Relaxed structures: amorphous Co51Fe31B12Si6

A learned potential made each cell by melting and quenching, and DFT then relaxed it at 0 K.

A cell of the glass, with its volume free (B12Co50Fe30Si6), relaxed in r2SCAN:
98
Lattice="10.1255 0 0 0 10.1255 0 0 0 10.1255" pbc="T T T"
Co 5.369 6.698 0.044
B 6.524 1.31 0.196
Co 2.958 5.762 0.167
Co 1.263 7.516 0.155
Co 7.687 5.719 0.421
Co 9.056 8.504 0.392
Fe 9.947 2.352 0.533
Fe 2.66 9.811 0.881
Si 7.01 7.801 1.135
B 3.08 7.626 1.215
Co 3.62 3.659 1.311
Co 4.769 8.834 1.277
Co 1.889 1.854 1.437
Co 6.153 3.996 1.357
Co 4.919 1.441 1.452
Fe 1.166 4.377 1.586
Co 7.817 2.25 1.735
Si 9.686 6.496 1.715
Co 9.576 0.353 1.87
Co 6.961 10.086 1.853
Co 8.805 4.295 2.148
Fe 4.375 5.996 2.111
Fe 0.908 8.711 2.203
Fe 1.941 6.45 2.517
Fe 6.809 5.886 2.729
B 2.088 3.147 2.936
Co 8.514 8.275 2.897
Co 5.93 8.1 3.136
Fe 0.121 2.252 3.211
Co 2.07 0.376 3.317
B 8.281 1.054 3.342
Co 3.863 2.193 3.33
Fe 3.276 8.31 3.425
Co 4.765 0.028 3.451
Si 5.293 4.122 3.498
Fe 6.326 1.877 3.604
Co 3.127 4.592 3.816
Fe 0.709 4.612 4.029
Fe 0.179 7.31 4.042
Co 8.295 3.153 4.284
Fe 8.653 5.526 4.274
Co 9.709 10.089 4.278
Co 4.812 6.455 4.423
Co 7.181 9.753 4.378
Co 2.168 2.542 4.84
Co 7.297 7.328 4.829
Si 2.376 6.405 4.959
B 1.15 0.903 5.054
Co 1.457 8.874 5.199
Co 5.168 8.595 5.343
B 6.638 2.816 5.45
Co 6.466 4.863 5.355
Co 4.403 3.094 5.509
Fe 3.256 0.401 5.582
Fe 5.675 0.923 5.772
Co 10.11 2.574 5.769
B 9.743 4.615 5.805
Co 9.169 8.494 5.96
Fe 8.166 1.056 6.115
Co 1.987 4.371 6.248
Co 0.448 6.49 6.248
B 6.072 6.646 6.223
Fe 4.253 5.406 6.487
Co 3.101 8.005 6.512
Fe 8.241 6.146 6.71
Co 0.382 0.32 6.814
Fe 8.098 3.66 6.837
Co 6.986 8.837 6.825
Fe 1.874 2.197 7.334
Co 5.905 3.14 7.266
Si 4.779 9.545 7.441
Co 4.211 1.637 7.606
Fe 0.099 4.448 7.788
Co 5.225 7.377 7.785
Fe 1.047 8.398 7.832
Fe 2.178 6.153 7.963
Co 6.786 1.084 8.125
Fe 8.817 9.426 8.164
Co 2.606 10.064 8.192
Co 9.49 2.002 8.261
Fe 3.636 3.919 8.268
Fe 6.195 5.114 8.359
B 8.271 5.139 8.587
B 4.189 5.911 8.689
Co 7.44 7.212 8.688
Fe 9.715 6.755 8.757
Fe 3.445 8.061 9.227
Fe 7.655 3.163 9.436
Co 1.614 3.583 9.443
Co 6.572 9.168 9.48
Fe 4.71 0.268 9.609
Co 5.276 2.765 9.576
B 1.094 5.532 9.647
Co 0.62 0.006 9.655
Si 3.029 1.854 9.651
Co 8.351 0.669 10.004
Co 9.555 4.529 10.039
B 4.74 4.738 10.022

A cell of the glass, with its volume free (B12Co52Fe32Si6), relaxed in r2SCAN:
102
Lattice="10.28 0 0 0 10.28 0 0 0 10.28" pbc="T T T"
Co 8.66 8.395 0.103
Fe 0.692 9.356 0.196
Fe 7.993 3.349 0.261
Co 6.143 9.739 0.282
Co 2.082 1.086 0.391
Fe 6.508 7.044 0.482
Co 2.37 7.473 0.544
Co 0.231 2.532 0.73
Fe 3.065 3.181 0.722
Fe 4.126 5.461 0.715
Fe 8.863 0.822 0.767
B 6.265 4.9 0.774
Co 4.543 1.201 0.978
Si 1.69 5.019 1.342
Co 4.54 7.9 1.311
Co 9.681 4.687 1.621
B 9.482 9.301 1.914
Fe 8.88 6.925 1.992
Co 7.426 9.259 1.961
Fe 6.847 1.478 2.061
Co 0.681 0.565 2.229
Co 5.394 3.481 2.229
Fe 2.642 9.377 2.184
Co 7.429 5.064 2.321
Co 0.706 8.029 2.331
Co 2.789 6.628 2.621
Fe 5.038 9.832 2.626
Co 2.941 1.467 2.659
Co 8.922 2.765 2.796
Co 1.083 3.044 2.898
Fe 5.06 5.75 2.89
Fe 3.237 4.047 3.05
Co 8.798 0.507 3.242
Fe 6.599 7.512 3.161
Fe 0.845 5.436 3.43
Co 5.178 1.684 3.729
Co 8.816 8.447 3.734
Co 4.186 7.998 3.844
Fe 6.985 3.531 4.134
B 0.009 7.222 4.075
B 6.705 5.616 4.239
Co 8.699 5.987 4.29
Fe 0.56 9.712 4.298
Fe 6.778 9.846 4.339
Co 1.824 7.754 4.647
Fe 3.209 9.972 4.661
Co 0.158 1.839 4.766
Si 3.124 5.795 4.81
Co 3.208 2.005 4.889
Co 4.8 4.051 4.978
Fe 7.971 1.518 5.133
Co 1.801 3.82 5.14
B 8.783 9.786 5.149
Co 5.305 6.632 5.24
Co 9.25 3.942 5.252
Co 7.384 7.556 5.523
Co 0.517 5.843 5.648
Co 5.223 9.157 5.884
Co 9.712 7.983 5.999
Fe 5.543 1.341 6.066
B 7.504 3.214 6.237
Co 7.034 5.163 6.193
B 8.912 5.94 6.429
Co 3.426 7.592 6.501
Co 1.504 9.397 6.497
Si 1.674 1.612 6.676
B 9.218 2.483 6.66
B 1.301 7.403 6.738
Fe 9.77 0.378 6.754
Co 7.588 9.504 6.766
Co 3.542 3.06 6.915
Co 3.547 0.206 7.023
Co 4.695 5.374 7.022
Fe 0.526 3.765 7.142
Fe 2.375 5.467 7.142
Fe 5.905 7.503 7.486
Co 7.615 1.648 7.562
Fe 5.907 3.274 7.72
Fe 8.439 4.27 7.902
Co 0.05 6.174 7.972
Co 8.13 7.128 8.038
B 4.172 8.715 7.991
Co 5.734 10.136 8.163
Co 10.048 8.709 8.26
Co 2.026 8.047 8.544
Co 1.489 0.294 8.582
Fe 9.847 1.871 8.768
Fe 3.982 1.672 8.863
Co 1.823 2.889 8.878
Si 3.848 4.238 8.862
Fe 6.203 5.328 8.909
Co 8.278 10.177 8.949
Co 4.052 6.809 8.992
B 6.985 8.558 9.018
Fe 1.995 5.474 9.432
B 5.278 8.389 9.368
Si 10.232 4.286 9.522
Si 6.575 1.493 9.672
Fe 3.541 9.567 9.887
Fe 8.357 5.71 10.028
Co 5.44 3.327 10.175
Co 0.182 6.808 10.27

A cell of the glass, with its volume free (B12Co50Fe30Si6), relaxed in r2SCAN:
98
Lattice="10.126 0 0 0 10.126 0 0 0 10.126" pbc="T T T"
Co 5.396 7.163 0.023
Fe 5.482 4.62 0.054
B 3.291 7.834 0.136
Co 8.01 7.871 0.226
Co 5.031 0.552 0.348
Fe 2.967 3.664 0.299
Fe 10.008 9.856 0.327
Co 6.8 2.261 0.624
Co 0.423 7.549 0.718
Fe 0.802 4.793 0.984
Co 7.799 0.216 1.118
B 1.258 1.09 1.204
B 4.849 2.633 1.19
Co 2.175 9.364 1.212
Fe 9.402 2.232 1.393
Co 7.908 4.076 1.365
Co 8.868 6.011 1.407
Co 2.338 6.781 1.643
Fe 3.316 1.374 1.764
Co 6.545 6.053 1.837
Fe 4.341 8.584 1.793
Co 4.247 5.631 1.926
Co 6.589 8.496 2.013
Si 8.957 8.427 2.232
Co 5.843 0.784 2.45
Co 1.461 2.727 2.401
Co 5.983 3.576 2.609
Fe 10.091 0.378 2.773
Co 3.65 3.561 2.817
Fe 0.182 6.574 3.04
Co 9.892 4.183 3.138
B 5.501 7.19 3.235
Si 1.65 8.442 3.154
Fe 7.817 2.152 3.37
Co 3.502 10.008 3.457
B 9.961 2.224 3.707
Fe 7.725 4.855 3.695
Fe 2.101 5.137 3.693
Co 7.832 9.879 3.674
Co 3.618 7.268 3.76
B 2.873 1.823 3.861
Fe 7.539 7.205 3.916
Co 5.24 5.35 4.106
Fe 5.531 9.17 4.146
Co 5.038 1.907 4.18
Fe 9.625 8.588 4.597
Fe 1.471 0.029 4.697
Co 1.357 2.568 4.962
Si 9.702 5.714 5.115
Co 6.44 3.475 5.224
Fe 1.434 7.199 5.196
Co 9.043 3.446 5.288
Fe 3.695 3.544 5.345
Co 9.441 0.988 5.375
Si 3.353 8.772 5.426
Co 6.786 0.894 5.472
Co 3.416 1.131 5.727
Si 3.38 5.935 5.713
Co 5.349 7.304 5.688
Si 7.287 8.663 5.739
Co 7.214 5.839 6.006
Co 1.517 4.556 6.177
B 5.25 4.976 6.154
B 1.292 1.118 6.396
Co 8.965 7.314 6.595
Co 0.729 8.912 6.705
Fe 5.223 9.587 6.761
Co 5.245 2.221 6.918
Fe 7.845 2.353 7.008
Co 8.447 9.935 7.199
Fe 0.113 2.722 7.329
Co 9.106 4.862 7.255
Co 3.256 7.504 7.387
Fe 2.697 9.896 7.402
Fe 1.08 6.534 7.528
Fe 2.574 2.406 7.685
Fe 6.487 4.274 7.727
Co 3.746 4.479 7.752
Co 5.222 6.321 7.923
Fe 6.828 8.072 8.1
Fe 0.493 0.531 8.232
B 4.273 0.828 8.208
Fe 6.439 0.624 8.534
Co 1.266 4.44 8.637
Co 9.589 8.297 8.625
B 6.909 2.659 8.844
Co 4.427 9.005 9.021
Co 1.774 8.486 9.07
Co 8.662 1.449 9.16
Fe 4.746 2.581 9.183
B 8.042 9.566 9.229
Co 8.784 3.74 9.309
Co 7.34 5.839 9.287
Co 9.669 6.086 9.27
Co 3.042 5.968 9.542
Fe 2.623 0.781 9.605
Co 0.877 2.421 9.796
B 6.372 9.087 10.017

A cell of the glass, with its volume free (B12Co52Fe32Si6), relaxed in r2SCAN:
102
Lattice="10.273 0 0 0 10.273 0 0 0 10.273" pbc="T T T"
Co 1.089 7.948 0.002
Co 4.829 1.026 0.084
Co 8.038 3.278 0.341
Co 7.539 7.679 0.264
B 9.532 8.827 0.276
Co 0.249 3.017 0.783
B 9.483 4.786 0.885
Fe 3.695 5.002 0.936
Co 1.183 5.413 0.921
Co 2.954 9.321 0.943
Co 5.729 6.244 1.049
Fe 5.384 8.853 1.186
Fe 6.764 1.491 1.277
Co 8.028 9.536 1.459
Co 7.913 5.732 1.646
Co 1.99 1.187 1.683
Si 4.216 2.649 1.665
Fe 9.357 1.22 1.845
Fe 9.499 7.429 1.925
Fe 0.6 9.447 1.88
Co 6.18 3.954 2.037
Fe 1.864 7.328 2.15
Co 2.148 3.574 2.196
Co 4.492 0.42 2.424
Fe 8.514 3.7 2.613
Fe 4.158 7.088 2.587
B 2.551 5.459 2.775
Co 6.868 7.843 2.85
Fe 0.293 5.344 3.051
Co 6.754 0.065 3.29
Co 0.35 2.705 3.352
Si 6.092 5.805 3.408
B 5.16 8.961 3.422
Co 5.81 2.251 3.528
Fe 2.863 9.277 3.508
Fe 4.194 4.297 3.625
Fe 8.886 9.17 3.626
Fe 0.629 0.484 3.835
Fe 3.226 1.851 3.87
Co 8.299 1.886 3.956
Fe 8.506 6.234 4.029
Co 0.507 7.906 4.015
Fe 1.794 4.238 4.603
Fe 2.526 6.625 4.578
Co 4.708 0.06 4.926
B 1.586 2.15 4.931
Co 9.263 3.993 4.949
Fe 6.812 4.166 4.934
Fe 4.837 7.452 4.905
B 6.631 1.055 5.087
Co 6.849 8.996 5.267
Co 8.596 0.258 5.449
Si 0.181 5.998 5.446
B 0.178 9.471 5.392
Si 6.973 6.773 5.645
Co 5.151 2.537 5.713
Co 1.929 0.323 5.803
Co 10.18 1.947 5.839
Co 4.297 5.043 5.845
Fe 9.041 7.998 5.994
Si 3.302 8.754 6.03
Fe 2.98 2.969 6.283
Co 1.212 7.996 6.425
Fe 7.866 2.471 6.552
Co 2.095 5.443 6.707
Co 6.061 0.755 6.966
Fe 0.328 3.917 7.02
Fe 8.22 5.179 6.988
Co 5.473 8.628 7.091
Co 3.795 0.447 7.214
Co 10.265 0.073 7.282
Fe 5.684 6.101 7.403
Co 6.087 3.803 7.555
Fe 7.968 9.991 7.59
Co 10.133 6.318 7.702
Co 3.477 7.126 7.668
Co 1.613 1.742 7.896
Fe 7.682 7.51 7.97
B 2.21 3.682 8.098
Co 4.356 2.328 8.291
Co 3.869 4.698 8.312
Co 1.975 9.333 8.283
Co 9.415 2.076 8.413
B 1.525 7.332 8.359
B 7.907 3.569 8.513
Fe 9.78 8.511 8.526
Co 6.839 1.855 8.934
Co 1.683 5.443 9.033
B 0.814 3.184 9.086
Co 4.203 9.259 9.061
Co 9.58 4.434 9.161
Co 5.599 7.483 9.291
Co 7.227 5.355 9.426
Fe 6.439 9.773 9.401
Si 2.838 0.795 9.517
B 5.115 5.573 9.531
Co 8.604 0.396 9.823
Fe 0.616 0.409 9.942
Co 9.45 6.578 9.982
Co 2.669 3.046 10.063
Co 5.456 3.599 10.053
Fe 3.357 7.117 10.11
